Relaxed surfaces of PbSn3O8 (P2/m)

Miller indices refer to the conventional cell with roughly a = 9.6 Å, b = 3.2 Å, c = 4.8 Å, beta = 90.2°. A slab's termination, or an adsorbate's site, needn't be the most stable one. Unless it was free, the lattice is the bulk crystal's, which may come from another functional.

A (100) slab (16 O, 2 Pb and 6 Sn atoms), relaxed in r2SCAN with the first 13 atoms held:
24
Lattice="3.2427 0 0 0 4.8137 0 0 0 33.1691" pbc="T T F"
O 0 1.482 11.908
Sn 1.621 2.421 12.818
O 0 3.321 13.734
O 1.621 0.997 14.306
Pb 0 0.018 15.302
O 1.621 3.853 16.299
O 0 1.529 16.87
Sn 1.621 2.429 17.787
O 0 3.368 18.696
O 1.621 0.954 19.221
Sn 0 0.028 20.132
O 1.621 3.914 21.044
O 0 1.501 21.569
O 0 1.759 7.072
Sn 1.621 2.35 8.098
O 0 3.46 8.96
O 1.621 0.969 9.578
Sn 0 0.009 10.473
O 1.621 3.891 11.379
Sn 1.621 2.442 22.476
O 0 3.387 23.36
O 1.621 1.143 24.059
Pb 0 4.803 24.976
O 1.621 4.147 26.106

A (201) slab (24 O, 3 Pb and 9 Sn atoms), relaxed in r2SCAN:
36
Lattice="3.2427 0 0 0 13.6255 0 0 0 23.957" pbc="T T F"
O 0 10.288 7.221
O 0 3.282 7.318
O 1.621 5.439 8.287
O 1.621 8.126 8.273
Sn 1.621 10.245 8.383
O 1.621 1.215 8.495
Sn 1.621 3.326 8.478
Pb 0 6.782 8.544
O 1.621 12.357 8.462
Sn 0 13.598 8.722
O 0 10.194 9.811
O 0 3.377 9.921
O 0 0.006 10.705
O 0 6.725 10.66
Sn 1.621 6.723 11.944
Sn 1.621 0.02 12.013
O 1.621 2.048 11.974
Sn 0 3.371 11.978
O 1.621 4.695 11.983
O 1.621 8.745 11.968
Pb 0 10.184 11.978
O 1.621 11.624 11.989
O 0 0.018 13.297
O 0 6.737 13.252
O 0 3.365 14.036
O 0 10.174 14.146
Sn 0 6.77 15.235
Pb 0 13.586 15.413
Sn 1.621 3.417 15.479
O 1.621 5.528 15.462
O 1.621 8.011 15.495
Sn 1.621 10.124 15.574
O 1.621 1.304 15.67
O 1.621 12.243 15.684
O 0 3.461 16.639
O 0 10.081 16.735

A (20-1) slab (32 O, 4 Pb and 12 Sn atoms), relaxed in r2SCAN:
48
Lattice="3.2427 0 0 0 13.6514 0 0 0 27.4329" pbc="T T F"
O 1.621 10.273 7.097
O 1.621 3.418 7.228
Sn 0 3.412 8.38
O 0 7.993 8.386
Pb 0 10.256 8.372
O 0 1.323 8.544
O 0 5.51 8.508
O 0 12.502 8.498
Sn 1.621 6.769 8.722
Sn 1.621 0.075 8.815
O 1.621 3.394 9.83
O 1.621 10.267 9.895
O 1.621 6.871 10.707
O 1.621 0.023 10.808
Sn 1.621 3.386 11.841
O 0 4.69 11.941
Sn 1.621 10.308 11.926
O 0 2.069 11.982
O 0 9.013 12.016
O 0 11.625 12.011
Sn 0 0.023 12.147
Pb 0 6.847 12.144
O 1.621 0.009 13.415
O 1.621 6.854 13.507
O 1.621 3.443 13.926
O 1.621 10.288 14.018
Pb 0 3.45 15.289
Sn 0 10.274 15.286
O 0 1.284 15.417
O 0 12.323 15.422
O 0 5.607 15.492
O 0 8.228 15.451
Sn 1.621 13.64 15.507
Sn 1.621 6.91 15.592
O 1.621 10.274 16.625
O 1.621 3.425 16.726
O 1.621 0.03 17.537
O 1.621 6.902 17.603
Sn 1.621 10.222 18.618
Sn 1.621 3.528 18.711
O 0 4.787 18.925
O 0 8.974 18.889
O 0 11.446 18.935
O 0 2.304 19.047
Pb 0 0.041 19.061
Sn 0 6.884 19.053
O 1.621 6.879 20.205
O 1.621 0.023 20.336

A (011) slab (32 O, 4 Pb and 12 Sn atoms), relaxed in r2SCAN:
48
Lattice="5.804 0 0 0.0152 9.6603 0 0 0 24.1732" pbc="T T F"
O 5.813 8.67 7.132
O 2.783 3.395 7.25
O 2.767 7.94 7.19
O 5.695 3.99 7.273
Pb 4.089 9.431 7.969
Sn 1.158 2.689 8.121
Sn 4.052 4.655 8.142
Sn 1.151 7.317 8.136
O 2.313 0.953 8.65
O 5.305 1.566 8.813
O 5.196 6.312 8.808
O 2.315 5.711 8.859
O 1.015 3.349 10.039
O 3.893 3.924 10.025
O 0.932 8.106 9.981
O 3.917 8.698 9.976
Pb 2.165 0.084 10.675
Sn 5.096 2.408 10.729
Sn 5.059 7.171 10.741
Sn 2.191 4.871 10.769
O 0.429 0.936 11.546
O 0.473 5.72 11.538
O 3.41 1.592 11.561
O 3.372 6.328 11.563
O 4.996 3.346 12.61
O 2.092 3.955 12.635
O 4.959 8.083 12.612
O 2.136 8.739 12.627
Sn 3.309 2.504 13.432
Sn 0.373 4.804 13.404
Sn 3.273 7.267 13.445
Pb 0.4 9.591 13.498
O 4.475 5.75 14.148
O 1.55 6.326 14.134
O 4.452 0.976 14.197
O 1.633 1.568 14.193
O 0.25 3.963 15.315
O 3.173 3.363 15.365
O 3.064 8.109 15.36
O 0.252 8.721 15.524
Sn 1.414 2.357 16.037
Sn 4.317 5.019 16.031
Sn 1.406 6.986 16.052
Pb 4.28 0.244 16.204
O 2.674 5.685 16.901
O 5.586 6.28 16.923
O 2.556 1.005 17.042
O 5.602 1.735 16.983

A (210) slab (32 O, 4 Pb and 12 Sn atoms), relaxed in r2SCAN:
48
Lattice="4.8137 0 0 0.0183 11.6354 0 0 0 24.2448" pbc="T T F"
O 3.204 6.737 7.165
O 3.92 9.879 7.171
O 3.307 1.025 7.326
O 3.92 3.871 7.296
Pb 4.605 8.107 7.984
Sn 2.588 5.115 8.122
Sn 4.632 2.263 8.191
Sn 2.602 11.05 8.198
O 0.92 6.299 8.703
O 1.485 3.403 8.837
O 1.574 9.338 8.844
O 0.916 0.556 8.876
O 3.255 4.961 10.027
O 3.893 7.974 9.998
O 3.897 2.081 10.073
O 3.37 10.849 10.064
Pb 0.083 6.214 10.723
Sn 0.054 0.389 10.794
Sn 2.355 3.25 10.767
Sn 2.397 9.154 10.77
O 1.511 1.564 11.598
O 0.907 4.433 11.561
O 1.593 7.463 11.597
O 0.928 10.331 11.587
O 3.258 3.155 12.648
O 3.339 9.055 12.647
O 3.922 0.288 12.657
O 3.944 6.185 12.684
Sn 2.454 1.465 13.475
Pb 4.767 4.404 13.522
Sn 2.496 7.369 13.478
Sn 4.796 10.229 13.45
O 0.958 2.644 14.247
O 1.595 5.657 14.218
O 0.953 8.538 14.172
O 1.498 11.405 14.18
O 3.277 1.281 15.401
O 3.365 7.216 15.408
O 3.934 10.062 15.369
O 3.931 4.32 15.542
Sn 2.267 11.204 16.047
Sn 2.262 5.504 16.123
Sn 0.219 8.355 16.054
Pb 0.245 2.511 16.261
O 0.931 6.747 16.948
O 1.544 9.593 16.918
O 0.931 0.74 17.073
O 1.646 3.881 17.08

A (410) slab (48 O, 6 Pb and 18 Sn atoms), relaxed in r2SCAN:
72
Lattice="4.8137 0 0 0.0183 16.173 0 0 0 26.4082" pbc="T T F"
O 3.529 1.828 7.223
O 1.738 14.747 7.639
Sn 2.512 0.331 7.882
O 3.763 12.909 7.959
O 3.854 4.625 8.105
O 0.709 9.396 8.178
Pb 4.682 11.212 8.436
Sn 4.632 2.911 8.596
O 0.941 1.157 8.804
O 3.202 7.38 8.925
Sn 2.471 13.781 9.325
Sn 2.596 5.57 9.354
O 3.495 15.599 9.374
O 1.493 3.726 9.509
O 1.51 11.999 9.577
Pb 4.784 8.354 9.947
O 3.784 10.298 10.107
O 3.82 2.071 10.243
O 0.927 6.399 10.251
Sn 0.065 0.285 10.525
O 1.022 14.633 10.592
O 3.416 13.002 11.031
O 3.31 4.781 11.075
Sn 2.355 2.983 11.333
Sn 2.393 11.174 11.276
O 1.474 9.305 11.368
O 1.488 1.145 11.643
O 3.871 7.678 11.878
Pb 0.045 5.818 12.168
O 3.947 15.71 12.178
Sn 0.046 13.855 12.261
O 0.925 3.868 12.421
O 0.956 12.021 12.467
Sn 2.412 8.559 13.04
O 3.325 10.413 12.967
O 3.271 2.246 13.054
Sn 2.438 0.381 13.368
O 1.579 6.694 13.354
O 1.543 14.7 13.441
O 3.912 13.092 13.941
O 3.926 5.072 13.987
Sn 4.823 11.257 14.147
Pb 4.805 3.122 14.24
O 0.922 9.403 14.231
O 0.979 1.262 14.53
O 3.362 7.795 14.765
O 3.395 15.808 15.04
Sn 2.495 5.957 15.076
Sn 2.476 13.939 15.133
O 1.541 4.159 15.334
O 1.452 12.111 15.377
O 3.846 10.48 15.816
Sn 4.785 8.654 15.883
O 3.923 2.541 16.157
O 1.03 6.868 16.165
O 1.084 14.815 16.301
Pb 0.066 0.585 16.461
O 3.359 13.114 16.831
O 3.357 5.213 16.9
O 1.374 9.513 17.034
Sn 2.255 3.37 17.054
Sn 2.397 11.331 17.083
O 1.648 1.56 17.484
O 3.91 7.783 17.604
Sn 0.218 6.029 17.813
Pb 0.186 13.9 17.972
O 4.159 15.717 18.23
O 0.996 4.315 18.303
O 1.106 12.204 18.45
Sn 2.339 8.609 18.526
O 3.131 10.365 18.769
O 1.322 7.111 19.185

A (013) slab (64 O, 8 Pb and 24 Sn atoms), relaxed in r2SCAN:
96
Lattice="9.6603 0 0 -0.0091 10.854 0 0 0 24.8071" pbc="T T F"
O 0.711 10.351 7.012
O 8.32 1.793 7.128
O 6.452 5.016 7.235
O 1.839 5.059 7.174
O 8.448 6.927 7.205
O 5.496 10.479 7.185
O 3.584 1.754 7.278
O 3.736 7.176 7.268
Pb 9.504 8.583 7.504
Sn 2.599 3.343 7.693
Sn 7.319 3.324 7.692
Sn 4.706 8.769 7.684
Pb 9.586 0.756 8.579
Sn 4.77 0.824 8.687
O 1.054 2.593 8.697
Sn 7.213 6.216 8.722
Sn 2.549 6.262 8.686
O 5.841 2.602 8.822
O 1.442 8.003 8.806
O 6.209 8.033 8.764
O 8.47 9.8 8.906
O 3.58 4.466 9.027
O 8.321 4.476 8.981
O 3.697 9.901 8.987
O 1.433 0.099 10.138
O 6.174 0.102 10.101
O 1.125 5.513 10.07
O 8.559 1.817 10.222
O 5.853 5.539 10.166
O 8.197 7.307 10.207
O 3.837 1.871 10.272
Pb 0.061 3.629 10.334
Sn 4.886 3.688 10.346
O 3.462 7.301 10.284
Sn 2.384 9.116 10.304
Sn 7.162 9.119 10.288
Sn 2.452 1.139 11.622
Sn 7.163 1.151 11.603
O 6.267 3.019 11.647
Pb 0.06 6.573 11.596
O 5.781 8.442 11.624
O 1.024 8.463 11.637
O 1.543 2.994 11.699
Sn 4.86 6.588 11.657
O 3.941 4.741 11.847
O 3.369 10.154 11.809
O 8.104 10.189 11.763
O 8.699 4.711 11.87
O 0.988 0.51 12.937
O 5.746 0.48 12.96
O 1.574 5.886 13.045
O 6.309 5.921 12.998
O 8.144 2.228 13.109
O 3.421 2.202 13.16
Sn 2.524 4.07 13.204
Sn 7.236 4.082 13.185
O 3.897 7.634 13.183
O 8.655 7.612 13.171
Sn 4.818 9.487 13.15
Pb 9.619 9.502 13.211
Sn 4.801 1.533 14.461
Pb 9.627 1.592 14.473
O 5.851 3.35 14.535
Sn 2.517 6.956 14.519
Sn 7.295 6.959 14.503
O 6.216 8.774 14.523
O 1.129 3.404 14.585
O 1.481 8.768 14.601
O 3.826 10.537 14.641
O 3.514 5.119 14.706
O 8.255 5.123 14.669
O 8.553 10.562 14.737
O 1.367 0.745 15.826
O 6.108 0.755 15.78
O 5.981 6.174 15.82
O 1.209 6.275 15.901
O 3.847 2.619 15.985
O 3.469 8.042 16.043
O 8.236 8.072 16.002
O 8.634 2.628 16.11
Sn 4.917 4.397 16.12
Sn 7.129 9.813 16.121
Sn 2.466 9.859 16.086
Pb 0.102 4.465 16.228
Sn 2.369 1.897 17.115
Sn 7.088 1.878 17.114
Sn 4.972 7.306 17.123
Pb 0.174 7.492 17.303
O 6.103 3.467 17.529
O 5.942 8.899 17.539
O 3.236 0.205 17.572
O 7.849 0.162 17.633
O 4.183 5.597 17.623
O 1.231 9.148 17.602
O 1.368 3.428 17.679
O 8.968 5.724 17.795

A (101) slab (24 O, 3 Pb and 9 Sn atoms), relaxed in r2SCAN with the first 16 atoms held:
36
Lattice="3.2427 0 0 0 10.785 0 0 0 27.8852" pbc="T T F"
O 1.621 9.514 11.522
O 0 3.548 11.841
Sn 0 10.743 11.946
O 0 7.154 12.052
O 1.621 1.187 12.371
Sn 1.621 3.127 13.055
O 1.621 5.093 13.668
O 0 10.112 13.904
Pb 0 6.421 14.102
O 0 2.73 14.3
O 1.621 7.749 14.536
Sn 1.621 9.715 15.15
O 1.621 0.87 15.833
O 0 5.688 16.153
Sn 0 2.099 16.258
O 0 9.294 16.363
O 1.621 7.457 7.012
O 0 1.444 7.54
Sn 0 8.484 7.64
O 1.621 9.808 7.968
Sn 1.621 0.982 8.614
O 1.621 3.105 9.139
O 0 7.946 9.606
Pb 0 4.251 9.836
O 0 0.645 10.02
O 1.621 5.649 10.086
Sn 1.621 7.598 10.845
O 1.621 3.28 16.691
Sn 1.621 5.197 17.458
O 0 1.36 18.188
O 1.621 7.243 18.237
Pb 0 8.591 18.362
O 0 4.863 18.603
O 1.621 9.796 19.164
Sn 1.621 1.056 19.541
O 0 1.127 20.722

A (21-2) slab (48 O, 6 Pb and 18 Sn atoms), relaxed in r2SCAN:
72
Lattice="8.0767 0 0 2.8799 10.4104 0 0 0 24.5117" pbc="T T F"
O 7.062 9.145 6.937
O 1.773 4.146 7.109
O 3.827 1.652 7.537
Pb 5.441 0.416 7.733
O 9.211 6.887 7.753
O 10.202 10.149 7.797
O 4.593 5.102 7.872
Sn 2.774 5.787 7.928
Sn 8.271 3.533 8.017
Sn 5.614 8.542 8.024
O 6.449 2.752 8.055
O 3.767 7.767 8.16
O 7.376 5.001 9.032
O 4.733 10.066 8.963
O 1.006 2.379 9.394
Sn 5.524 4.146 9.39
Pb 2.955 1.482 9.471
O 6.495 7.583 9.505
Sn 2.921 9.241 9.473
Sn 8.383 6.701 9.579
O 4.71 0.264 9.752
O 2.074 5.601 9.83
O 3.792 3.336 10.133
O 9.244 8.439 10.165
O 7.428 0.263 10.808
O 4.878 5.562 10.839
O 6.478 3.138 11.048
O 3.903 8.301 11.142
Pb 8.353 2.11 11.447
Sn 3.033 4.798 11.418
Sn 5.741 7.323 11.446
Sn 8.473 9.912 11.413
O 2.185 1.185 11.486
O 7.617 6.45 11.5
O 6.613 9.119 11.937
O 1.18 4.014 11.961
O 4.823 1.028 12.551
O 2.27 6.333 12.575
O 3.818 3.858 13.026
O 9.342 9.002 13.011
Sn 2.97 0.244 13.094
Pb 5.727 2.932 13.065
Sn 8.487 5.541 13.099
Sn 3.142 8.129 13.066
O 4.98 7.151 13.37
O 7.601 1.905 13.463
O 6.651 4.779 13.703
O 4.005 9.891 13.673
O 7.715 7.014 14.347
O 2.211 1.706 14.379
O 6.809 9.852 14.681
O 9.369 4.778 14.76
Sn 8.577 8.751 14.933
Pb 3.048 3.561 15.041
Sn 5.962 6.212 15.038
O 2.388 7.87 15.007
Sn 0.479 0.896 15.121
O 4.997 2.664 15.118
O 6.703 0.041 15.48
O 4.15 5.387 15.549
O 5.116 7.686 16.352
Sn 5.809 1.509 16.495
O 7.631 2.29 16.456
Sn 3.269 6.911 16.488
Sn 6.109 9.665 16.584
O 4.29 10.351 16.639
O 6.757 5.304 16.715
Pb 8.639 4.627 16.779
O 7.748 8.566 16.759
O 2.176 3.391 16.975
O 4.23 0.897 17.403
O 1.821 6.308 17.575

A (111) slab (64 O, 8 Pb and 24 Sn atoms), relaxed in r2SCAN:
96
Lattice="5.804 0 0 -2.1502 20.0499 0 0 0 24.7864" pbc="T T F"
Pb 0.086 0.185 7.06
O 0.736 13.962 7.3
O 4.658 3.376 7.366
O 1.742 4.035 7.534
O 4.207 11.504 7.62
O 3.526 14.772 7.575
Sn -0.978 13.373 7.985
O 3.985 0.739 8.078
Sn 2.996 2.579 8.102
O 2.876 11.711 8.239
O 4.557 7.723 8.382
O 1.289 1.372 8.458
O 1.808 8.466 8.517
Sn 0.086 4.404 8.561
O 0.498 17.899 8.563
O 3.505 18.577 8.633
Sn 1.888 14.785 8.695
Sn 2.935 6.907 9.154
Sn -1.1 17.102 9.38
O 4.106 5.197 9.474
Pb 0.064 8.985 9.476
O 1.19 5.82 9.631
O 0.046 15.359 9.597
Pb 1.731 19.263 9.67
O 2.971 16.038 9.881
O -1.206 12.948 9.962
O 2.801 2.69 10.101
O 1.706 13.366 10.145
O -0.11 3.222 10.198
Sn 2.978 11.643 10.284
Sn 1.074 1.561 10.488
O 4.204 9.981 10.524
O 1.298 10.527 10.766
O 0.046 19.947 10.822
O 5.182 0.505 11.005
Sn 4.007 3.958 11.149
O 2.77 7.238 11.146
Sn 0.044 14.035 11.204
O -0.055 7.826 11.29
O -1.232 17.345 11.38
O 1.739 17.924 11.479
Sn 1.099 6.205 11.741
Sn 2.899 16.32 11.983
O 2.285 4.58 12.102
Pb 3.997 8.594 12.241
O 4.127 14.664 12.207
O 5.191 5.187 12.264
O 2.857 11.963 12.361
O 1.181 15.237 12.426
O 0.997 1.963 12.523
Pb 0.041 18.606 12.546
O -0.089 12.536 12.58
O 3.903 2.57 12.684
Sn 1.139 10.879 12.803
Sn 5.089 0.945 13.045
O 2.299 9.275 13.307
O -0.534 9.855 13.406
O -1.711 19.374 13.497
Sn 2.181 3.192 13.638
Sn 3.993 13.165 13.583
O 1.268 19.962 13.641
O 1.006 6.645 13.781
O 3.991 7.253 13.964
O 2.74 16.672 14.02
Sn 5.114 5.589 14.298
O -0.166 17.219 14.263
Sn 1.06 15.557 14.503
O 0.494 3.928 14.589
O 2.332 13.833 14.641
O 3.387 4.46 14.685
O -0.56 14.251 14.824
O 1.067 11.161 14.905
Pb 2.307 7.937 15.116
O 4.998 1.33 15.155
O 3.992 11.841 15.189
O 2.083 1.953 15.313
Pb -1.831 18.214 15.311
Sn -0.666 10.098 15.406
Sn 3.253 0.243 15.633
Sn 2.15 12.415 16.092
Sn 0.298 2.746 16.226
O 0.533 8.623 16.154
O 3.54 9.301 16.223
O 4.899 5.778 16.328
O 2.23 18.733 16.27
O -0.519 19.477 16.404
O 1.162 15.489 16.548
Sn 3.192 4.571 16.685
O 2.203 6.411 16.708
Sn -0.788 13.827 16.801
O 0.512 12.428 17.212
O -0.169 15.696 17.166
O 4.446 3.115 17.252
O 1.53 3.774 17.42
O 3.302 13.237 17.486
Pb 0.298 6.965 17.726

A (61-1) slab (64 O, 8 Pb and 24 Sn atoms), relaxed in r2SCAN:
96
Lattice="5.804 0 0 0.7529 18.8159 0 0 0 25.7053" pbc="T T F"
O 0.987 4.129 7.056
O 4.987 13.065 7.346
O 0.635 7.849 7.373
Sn 0.839 5.91 7.726
O 4.094 3.625 7.878
O 5.483 16.095 8.076
Sn 5.81 2.68 8.202
Pb 0.537 11.81 8.152
O 2.098 10.59 8.303
O 1.494 1.446 8.382
O 4.49 0.999 8.647
O 4.926 6.286 8.703
O 4.882 10.294 8.757
Sn 5.17 8.311 8.899
O 2.643 15.284 8.868
Sn 5.391 17.819 8.898
Pb 4.491 14.346 9.043
O 2.213 5.972 9.175
Sn 3.892 4.739 9.528
O 6.063 13.045 9.84
O 3.65 18.104 9.811
Sn 2.768 1.336 9.934
O 5.721 3.781 9.927
O 3.398 8.541 9.931
Sn 3.242 10.63 10.046
O 3.125 12.655 10.156
O 2.735 3.355 10.391
O 0.896 17.734 10.356
O 0.567 8.284 10.485
Pb 2.574 16.382 10.649
Sn 2.229 7.117 10.926
O 4.46 15.379 11.019
O 3.852 5.93 11.237
O 1.246 1.565 11.349
O 1.56 10.834 11.281
Sn 1.508 12.91 11.436
O 4.108 1.185 11.617
Sn 1.069 3.621 11.589
O 4.5 10.565 11.743
O 1.396 14.932 11.702
O 0.975 5.715 11.763
Pb 0.066 0.023 12.24
Sn 6.175 9.43 12.231
O 2.513 17.56 12.469
O 2.057 8.303 12.59
O 5.188 3.864 12.72
O 5.623 13.126 12.701
Sn 5.472 15.195 12.781
Sn 5.078 5.929 12.924
O 4.926 7.998 13.004
O 5.361 17.259 12.985
O 2.688 12.821 13.115
O 2.233 3.564 13.237
Pb 3.926 2.285 13.465
Sn 4.374 11.694 13.474
O 3.77 15.409 13.942
O 3.349 6.192 14.004
O 6.05 10.559 13.962
O 5.688 1.123 14.089
Sn 3.677 17.503 14.116
Sn 3.238 8.214 14.269
O 2.746 0.743 14.356
O 3.185 10.29 14.424
O 0.893 15.194 14.468
O 0.285 5.744 14.687
Sn 2.516 14.007 14.779
Pb 2.171 4.742 15.056
O 4.179 12.84 15.221
O 3.849 3.39 15.349
O 2.01 17.769 15.314
O 1.62 8.469 15.549
Sn 1.503 10.494 15.66
Sn 1.225 0.972 15.772
O 1.347 12.583 15.774
O 4.828 17.343 15.778
O 1.095 3.02 15.894
O 4.487 8.079 15.865
Sn 0.854 16.385 16.177
O 2.533 15.152 16.53
Pb 6.058 6.778 16.662
Sn 5.158 3.305 16.807
O 2.102 5.84 16.837
Sn 5.379 12.813 16.806
O 5.667 10.83 16.948
O 5.624 14.838 17.003
O 5.306 1.309 17.059
O 2.499 0.862 17.323
O 2.647 10.534 17.403
Sn 4.739 18.444 17.503
O 5.066 5.029 17.629
Pb 4.208 9.314 17.553
O 6.455 17.499 17.828
Sn 3.906 15.214 17.979
O 4.11 13.274 18.332
O 5.562 8.059 18.359
O 3.758 16.995 18.649
